Relaxed structures: Fm-3m CaF2(111) on Cm AlGa3N4(010) [wurtzite (11-20)]

9 cells of CaF2(111) on 2 of AlGa3N4(010), with [1-10] along [001]; the film is strained by +3.0% and −4.9% in the plane and +1.3% along its normal. The learned potential PET-MAD placed the film on the substrate, for up to three pairs of terminations. DFT then relaxed up to 6 Å on each side of the interface, with the rest of the substrate held and the rest of the film rigid, and the same atoms of each slab alone.

The interface (24 Al, 54 Ca, 108 F, 72 Ga and 96 N atoms), relaxed in r2SCAN+rVV10:
354
Lattice="-10.9508 0 0 -5.4764 -10.2742 0 0 0 50.4" pbc="T T F"
N -15.55 -9.629 6.799
N -10.075 -9.629 6.799
N -10.048 -4.421 6.841
N -4.573 -4.421 6.841
N -13.671 -7.058 6.907
N -8.196 -7.058 6.907
N -8.239 -1.91 6.855
N -2.764 -1.91 6.855
Ga -8.414 -5.245 7.048
Ga -2.938 -5.245 7.048
Ga -9.869 -7.825 7.063
Ga -4.394 -7.825 7.063
Al -9.859 -2.663 7.082
Al -4.383 -2.663 7.082
Ga -8.394 -0.103 7.051
Ga -2.919 -0.103 7.051
Ga -10.977 -10.272 8.367
Ga -5.502 -10.272 8.367
N -12.781 -9.584 8.408
N -7.306 -9.584 8.408
Al -12.762 -7.685 8.4
Al -7.287 -7.685 8.4
N -10.992 -7.071 8.418
N -5.516 -7.071 8.418
Ga -10.965 -5.12 8.368
Ga -5.49 -5.12 8.368
N -12.778 -4.493 8.409
N -7.302 -4.493 8.409
Ga -7.282 -2.554 8.379
Ga -1.807 -2.554 8.379
N -10.915 -1.951 8.432
N -5.44 -1.951 8.432
Ga -13.69 -10.26 10.025
Ga -8.214 -10.26 10.025
N -15.528 -9.641 9.988
N -10.052 -9.641 9.988
Ga -10.033 -7.693 10.025
Ga -4.557 -7.693 10.025
N -13.644 -7.101 10.006
N -8.168 -7.101 10.006
Ga -8.221 -5.138 10.019
Ga -2.745 -5.138 10.019
N -10.043 -4.46 9.993
N -4.568 -4.46 9.993
Al -10.03 -2.558 10.025
Al -4.554 -2.558 10.025
N -8.238 -1.939 10.001
N -2.763 -1.939 10.001
N -12.769 -9.585 11.581
N -7.293 -9.585 11.581
Al -12.774 -7.687 11.581
Al -7.298 -7.687 11.581
N -10.986 -7.069 11.581
N -5.511 -7.069 11.581
Ga -10.942 -5.117 11.581
Ga -5.466 -5.117 11.581
N -12.775 -4.5 11.581
N -7.3 -4.5 11.581
Ga -7.299 -2.556 11.581
Ga -1.824 -2.556 11.581
N -10.91 -1.962 11.581
N -5.435 -1.962 11.581
Ga -5.476 -0.001 11.581
Ga 0 -0.001 11.581
Ga -13.68 -10.254 13.162
Ga -8.204 -10.254 13.162
N -15.513 -9.637 13.162
N -10.038 -9.637 13.162
Ga -10.037 -7.693 13.162
Ga -4.562 -7.693 13.162
N -13.648 -7.099 13.162
N -8.173 -7.099 13.162
Ga -8.214 -5.138 13.162
Ga -2.738 -5.138 13.162
N -10.03 -4.448 13.162
N -4.555 -4.448 13.162
Al -10.036 -2.55 13.162
Al -4.56 -2.55 13.162
N -8.248 -1.932 13.162
N -2.773 -1.932 13.162
N -12.769 -9.585 14.743
N -7.293 -9.585 14.743
Al -12.774 -7.687 14.743
Al -7.298 -7.687 14.743
N -10.986 -7.069 14.743
N -5.511 -7.069 14.743
Ga -10.942 -5.117 14.743
Ga -5.466 -5.117 14.743
N -12.775 -4.5 14.743
N -7.3 -4.5 14.743
Ga -7.299 -2.556 14.743
Ga -1.824 -2.556 14.743
N -10.91 -1.962 14.743
N -5.435 -1.962 14.743
Ga -5.476 -0.001 14.743
Ga 0 -0.001 14.743
Ga -13.68 -10.254 16.324
Ga -8.204 -10.254 16.324
N -15.513 -9.637 16.324
N -10.038 -9.637 16.324
Ga -10.037 -7.693 16.324
Ga -4.562 -7.693 16.324
N -13.648 -7.099 16.324
N -8.173 -7.099 16.324
Ga -8.214 -5.138 16.324
Ga -2.738 -5.138 16.324
N -10.03 -4.448 16.324
N -4.555 -4.448 16.324
Al -10.036 -2.55 16.324
Al -4.56 -2.55 16.324
N -8.248 -1.932 16.324
N -2.773 -1.932 16.324
N -12.769 -9.585 17.904
N -7.293 -9.585 17.904
Al -12.774 -7.687 17.904
Al -7.298 -7.687 17.904
N -10.986 -7.069 17.904
N -5.511 -7.069 17.904
Ga -10.942 -5.117 17.904
Ga -5.466 -5.117 17.904
N -12.775 -4.5 17.904
N -7.3 -4.5 17.904
Ga -7.299 -2.556 17.904
Ga -1.824 -2.556 17.904
N -10.91 -1.962 17.904
N -5.435 -1.962 17.904
Ga -5.476 -0.001 17.904
Ga 0 -0.001 17.904
Ga -13.674 -10.246 19.491
Ga -8.198 -10.249 19.491
N -15.505 -9.626 19.472
N -10.028 -9.636 19.471
Ga -10.042 -7.692 19.49
Ga -4.565 -7.683 19.491
N -13.656 -7.089 19.471
N -8.182 -7.094 19.473
Ga -8.216 -5.14 19.493
Ga -2.736 -5.133 19.503
N -10.034 -4.447 19.487
N -4.554 -4.447 19.485
Al -10.038 -2.548 19.476
Al -4.556 -2.547 19.487
N -8.247 -1.927 19.471
N -2.771 -1.93 19.485
Ga -5.473 -10.255 21.037
Al -12.78 -7.675 21.041
Al -7.317 -7.693 21.047
Ga -10.966 -5.133 21.044
Ga -5.472 -5.122 21.041
Ga -7.271 -2.557 21.013
N -10.92 -1.948 21.044
Ga -5.459 0 21.042
N -12.751 -9.58 21.065
N -7.297 -9.595 21.076
N -10.987 -7.075 21.066
N -5.526 -7.066 21.068
N -12.801 -4.495 21.114
N -7.311 -4.503 21.095
Ga -1.833 -2.551 21.058
N -5.413 -1.967 21.074
N -10.038 -9.663 22.632
N -15.448 -9.578 22.598
N -13.682 -7.08 22.599
N -8.21 -7.111 22.617
N -10.055 -4.45 22.636
Al -10 -2.555 22.593
N -8.256 -1.897 22.552
Ga -13.645 -10.229 22.677
Ga -8.2 -10.246 22.719
Ga -10.071 -7.72 22.714
Ga -4.58 -7.638 22.698
Ga -8.272 -5.164 22.69
N -4.572 -4.445 22.671
Al -4.571 -2.552 22.715
N -2.776 -1.93 22.688
Ga -2.749 -5.125 22.768
Ga -5.752 -5.165 23.974
Ga -7.289 -2.618 23.985
Ga -1.594 -2.595 24.03
Ga -10.968 -0.07 23.985
Al -12.74 -7.794 24.054
Al -7.245 -7.79 24.082
Ga -11.075 -5.237 24.052
N -10.78 -1.933 24.144
Ga -5.581 -0.134 24.087
N -7.169 -9.611 24.198
N -11.078 -7.083 24.209
N -5.577 -6.979 24.244
N -5.533 -2.024 24.241
N -12.779 -9.624 24.317
N -7.444 -4.46 24.324
N -12.779 -4.427 24.361
F -9.716 -10.03 25.369
F -13.697 -7.162 25.381
F -8.283 -7.542 25.464
F -8.305 -1.874 25.729
F -15.8 -9.221 25.766
F -10.24 -4.955 25.856
F -1.641 -1.768 25.984
Ca -10.356 -2.757 26.484
Ca -13.917 -9.973 26.629
Ca -4.757 -6.878 26.637
Ca -6.888 -9.868 26.709
Ca -12.223 -6.111 26.839
Ca -8.371 -5.958 26.905
F -6.246 -5.154 26.886
Ca -6.709 -2.951 26.906
Ca -2.976 -3.088 27.016
F -3.325 -5.235 27.129
Ca -10.39 -9.483 27.249
F -10.383 -0.782 27.518
F -6.571 -0.631 27.511
F -6.735 -7.74 27.553
F -10.331 -7.314 27.608
F -11.952 -3.972 27.624
F -8.635 -3.848 27.639
F -13.64 -7.908 27.676
F -3.199 -0.532 27.749
F -4.862 -2.956 27.889
F -13.982 -9.923 29.149
F -4.836 -6.404 29.079
F -6.681 -9.777 29.19
F -12.144 -6.221 29.204
F -8.479 -6.222 29.188
F -2.874 -2.861 29.305
F -6.822 -2.826 29.295
F -10.379 -9.629 29.425
F -10.335 -2.83 29.359
Ca -6.648 -7.459 29.973
Ca -13.974 -7.446 29.98
Ca -4.852 -3.995 29.98
Ca -10.341 -0.628 30.012
Ca -10.331 -7.36 30.094
Ca -12.107 -4.011 30.073
Ca -8.537 -3.977 30.077
Ca -6.72 -0.63 30.091
Ca -3.009 -0.602 30.082
F -12.196 -8.563 30.837
F -8.481 -8.552 30.822
F -4.832 -8.61 30.802
F -6.642 -5.182 30.804
F -3.059 -5.188 30.815
F -4.852 -1.771 30.828
F -10.313 -5.197 30.879
F -8.518 -1.74 30.925
F -1.207 -1.722 30.908
F -13.98 -7.36 32.398
F -10.33 -7.36 32.398
F -6.679 -7.36 32.398
F -12.155 -3.936 32.398
F -8.504 -3.936 32.398
F -4.854 -3.936 32.398
F -10.329 -0.511 32.398
F -6.679 -0.511 32.398
F -3.029 -0.511 32.398
Ca -12.155 -8.527 33.208
Ca -8.505 -8.527 33.208
Ca -4.855 -8.527 33.208
Ca -10.33 -5.102 33.208
Ca -6.68 -5.102 33.208
Ca -3.029 -5.102 33.208
Ca -8.505 -1.677 33.208
Ca -4.854 -1.677 33.208
Ca -1.204 -1.677 33.208
F -13.98 -9.693 34.016
F -10.33 -9.693 34.016
F -6.68 -9.693 34.016
F -12.155 -6.269 34.016
F -8.505 -6.269 34.016
F -4.854 -6.269 34.016
F -10.33 -2.844 34.016
F -6.679 -2.844 34.016
F -3.029 -2.844 34.016
F -12.155 -8.502 35.572
F -8.505 -8.502 35.572
F -4.854 -8.502 35.572
F -10.33 -5.077 35.572
F -6.679 -5.077 35.572
F -3.029 -5.077 35.572
F -8.504 -1.652 35.572
F -4.854 -1.652 35.572
F -1.204 -1.652 35.572
Ca -13.981 -9.668 36.381
Ca -10.33 -9.668 36.381
Ca -6.68 -9.668 36.381
Ca -12.155 -6.244 36.381
Ca -8.505 -6.244 36.381
Ca -4.855 -6.244 36.381
Ca -10.33 -2.819 36.381
Ca -6.679 -2.819 36.381
Ca -3.029 -2.819 36.381
F -13.98 -7.41 37.189
F -10.33 -7.41 37.189
F -6.68 -7.41 37.189
F -12.155 -3.986 37.189
F -8.504 -3.986 37.189
F -4.854 -3.986 37.189
F -10.329 -0.561 37.189
F -6.679 -0.561 37.189
F -3.029 -0.561 37.189
F -13.978 -9.609 38.747
F -10.328 -9.609 38.747
F -6.678 -9.609 38.747
F -12.153 -6.185 38.747
F -8.502 -6.185 38.747
F -4.852 -6.185 38.747
F -10.327 -2.76 38.747
F -6.677 -2.76 38.747
F -3.027 -2.76 38.747
Ca -13.978 -7.344 39.56
Ca -10.328 -7.344 39.56
Ca -6.678 -7.344 39.56
Ca -12.153 -3.919 39.56
Ca -8.502 -3.919 39.56
Ca -4.852 -3.919 39.56
Ca -10.327 -0.494 39.56
Ca -6.677 -0.494 39.56
Ca -3.027 -0.494 39.56
F -12.152 -8.503 40.366
F -8.501 -8.503 40.366
F -4.851 -8.503 40.366
F -10.326 -5.079 40.366
F -6.676 -5.079 40.366
F -3.026 -5.079 40.366
F -8.501 -1.654 40.366
F -4.85 -1.654 40.366
F -1.2 -1.654 40.366
F -13.974 -7.266 41.899
F -10.323 -7.266 41.899
F -6.673 -7.266 41.899
F -12.148 -3.841 41.899
F -8.498 -3.841 41.899
F -4.848 -3.841 41.899
F -10.323 -0.416 41.899
F -6.672 -0.416 41.899
F -3.022 -0.416 41.899
Ca -12.149 -8.431 42.713
Ca -8.499 -8.431 42.713
Ca -4.849 -8.431 42.713
Ca -10.324 -5.006 42.713
Ca -6.674 -5.006 42.713
Ca -3.023 -5.006 42.713
Ca -8.498 -1.581 42.713
Ca -4.848 -1.581 42.713
Ca -1.198 -1.581 42.713
F -13.974 -9.558 43.548
F -10.323 -9.558 43.548
F -6.673 -9.558 43.548
F -12.148 -6.133 43.548
F -8.498 -6.133 43.548
F -4.848 -6.133 43.548
F -10.323 -2.709 43.548
F -6.672 -2.709 43.548
F -3.022 -2.709 43.548

The strained slab of Fm-3m CaF2(111) alone (54 Ca and 108 F atoms), relaxed in r2SCAN+rVV10:
162
Lattice="-10.9508 0 0 -5.4764 -10.2742 0 0 0 30.72" pbc="T T F"
F -12.158 -8.636 6.633
F -8.508 -8.636 6.633
F -4.858 -8.635 6.633
F -10.333 -5.209 6.633
F -6.682 -5.211 6.633
F -3.032 -5.21 6.633
F -8.507 -1.786 6.633
F -4.857 -1.785 6.633
F -1.207 -1.786 6.633
Ca -13.984 -9.761 7.455
Ca -10.333 -9.76 7.455
Ca -6.683 -9.761 7.456
Ca -12.158 -6.335 7.456
Ca -8.508 -6.335 7.456
Ca -4.858 -6.336 7.455
Ca -10.332 -2.912 7.455
Ca -6.682 -2.91 7.456
Ca -3.032 -2.911 7.456
F -13.983 -7.502 8.264
F -10.333 -7.502 8.263
F -6.683 -7.502 8.264
F -12.158 -4.078 8.264
F -8.507 -4.078 8.264
F -4.858 -4.078 8.264
F -10.332 -0.653 8.264
F -6.682 -0.653 8.264
F -3.032 -0.653 8.264
F -13.985 -9.697 9.799
F -10.335 -9.696 9.799
F -6.684 -9.697 9.799
F -12.16 -6.272 9.799
F -8.509 -6.272 9.799
F -4.859 -6.272 9.799
F -10.334 -2.848 9.799
F -6.684 -2.847 9.799
F -3.034 -2.848 9.799
Ca -13.985 -7.431 10.608
Ca -10.335 -7.43 10.608
Ca -6.685 -7.43 10.608
Ca -12.16 -4.005 10.608
Ca -8.509 -4.005 10.608
Ca -4.859 -4.006 10.608
Ca -10.334 -0.581 10.608
Ca -6.684 -0.581 10.608
Ca -3.034 -0.58 10.608
F -12.16 -8.589 11.414
F -8.51 -8.589 11.414
F -4.86 -8.589 11.414
F -10.335 -5.164 11.414
F -6.685 -5.165 11.414
F -3.034 -5.164 11.414
F -8.509 -1.74 11.414
F -4.859 -1.739 11.414
F -1.209 -1.74 11.414
F -13.987 -7.36 12.966
F -10.337 -7.36 12.966
F -6.687 -7.36 12.966
F -12.162 -3.935 12.966
F -8.511 -3.935 12.966
F -4.861 -3.935 12.966
F -10.336 -0.51 12.966
F -6.686 -0.51 12.966
F -3.036 -0.51 12.966
Ca -12.163 -8.526 13.775
Ca -8.512 -8.526 13.775
Ca -4.862 -8.526 13.775
Ca -10.337 -5.101 13.775
Ca -6.687 -5.101 13.775
Ca -3.037 -5.101 13.775
Ca -8.512 -1.677 13.775
Ca -4.861 -1.677 13.775
Ca -1.211 -1.677 13.775
F -13.988 -9.693 14.583
F -10.337 -9.693 14.583
F -6.687 -9.693 14.583
F -12.162 -6.268 14.583
F -8.512 -6.268 14.583
F -4.862 -6.268 14.583
F -10.337 -2.843 14.583
F -6.686 -2.843 14.583
F -3.036 -2.843 14.583
F -12.162 -8.501 16.139
F -8.512 -8.501 16.139
F -4.862 -8.501 16.139
F -10.337 -5.077 16.139
F -6.687 -5.077 16.139
F -3.036 -5.077 16.139
F -8.511 -1.652 16.139
F -4.861 -1.652 16.139
F -1.211 -1.652 16.139
Ca -13.988 -9.668 16.948
Ca -10.338 -9.668 16.948
Ca -6.687 -9.668 16.948
Ca -12.162 -6.243 16.948
Ca -8.512 -6.243 16.948
Ca -4.862 -6.243 16.948
Ca -10.337 -2.818 16.948
Ca -6.687 -2.818 16.948
Ca -3.036 -2.818 16.948
F -13.987 -7.41 17.756
F -10.337 -7.41 17.756
F -6.687 -7.41 17.756
F -12.162 -3.985 17.756
F -8.512 -3.985 17.756
F -4.861 -3.985 17.756
F -10.336 -0.56 17.756
F -6.686 -0.56 17.756
F -3.036 -0.56 17.756
F -13.985 -9.609 19.315
F -10.335 -9.609 19.315
F -6.685 -9.609 19.315
F -12.16 -6.184 19.315
F -8.509 -6.184 19.315
F -4.859 -6.184 19.315
F -10.334 -2.759 19.315
F -6.684 -2.759 19.315
F -3.034 -2.759 19.315
Ca -13.985 -7.343 20.128
Ca -10.335 -7.343 20.128
Ca -6.685 -7.343 20.128
Ca -12.16 -3.918 20.128
Ca -8.51 -3.918 20.128
Ca -4.859 -3.918 20.128
Ca -10.335 -0.494 20.128
Ca -6.684 -0.494 20.128
Ca -3.034 -0.494 20.128
F -12.159 -8.503 20.933
F -8.509 -8.503 20.933
F -4.858 -8.503 20.933
F -10.333 -5.078 20.933
F -6.683 -5.078 20.933
F -3.033 -5.078 20.933
F -8.508 -1.653 20.933
F -4.858 -1.653 20.933
F -1.207 -1.653 20.933
F -13.981 -7.265 22.467
F -10.331 -7.265 22.467
F -6.68 -7.265 22.467
F -12.155 -3.841 22.467
F -8.505 -3.841 22.467
F -4.855 -3.841 22.467
F -10.33 -0.416 22.467
F -6.68 -0.416 22.467
F -3.029 -0.416 22.467
Ca -12.156 -8.43 23.28
Ca -8.506 -8.43 23.28
Ca -4.856 -8.43 23.28
Ca -10.331 -5.005 23.28
Ca -6.681 -5.005 23.28
Ca -3.03 -5.005 23.28
Ca -8.506 -1.581 23.28
Ca -4.855 -1.581 23.28
Ca -1.205 -1.581 23.28
F -13.981 -9.558 24.115
F -10.331 -9.558 24.115
F -6.68 -9.558 24.115
F -12.155 -6.133 24.115
F -8.505 -6.133 24.115
F -4.855 -6.133 24.115
F -10.33 -2.708 24.115
F -6.68 -2.708 24.115
F -3.029 -2.708 24.115
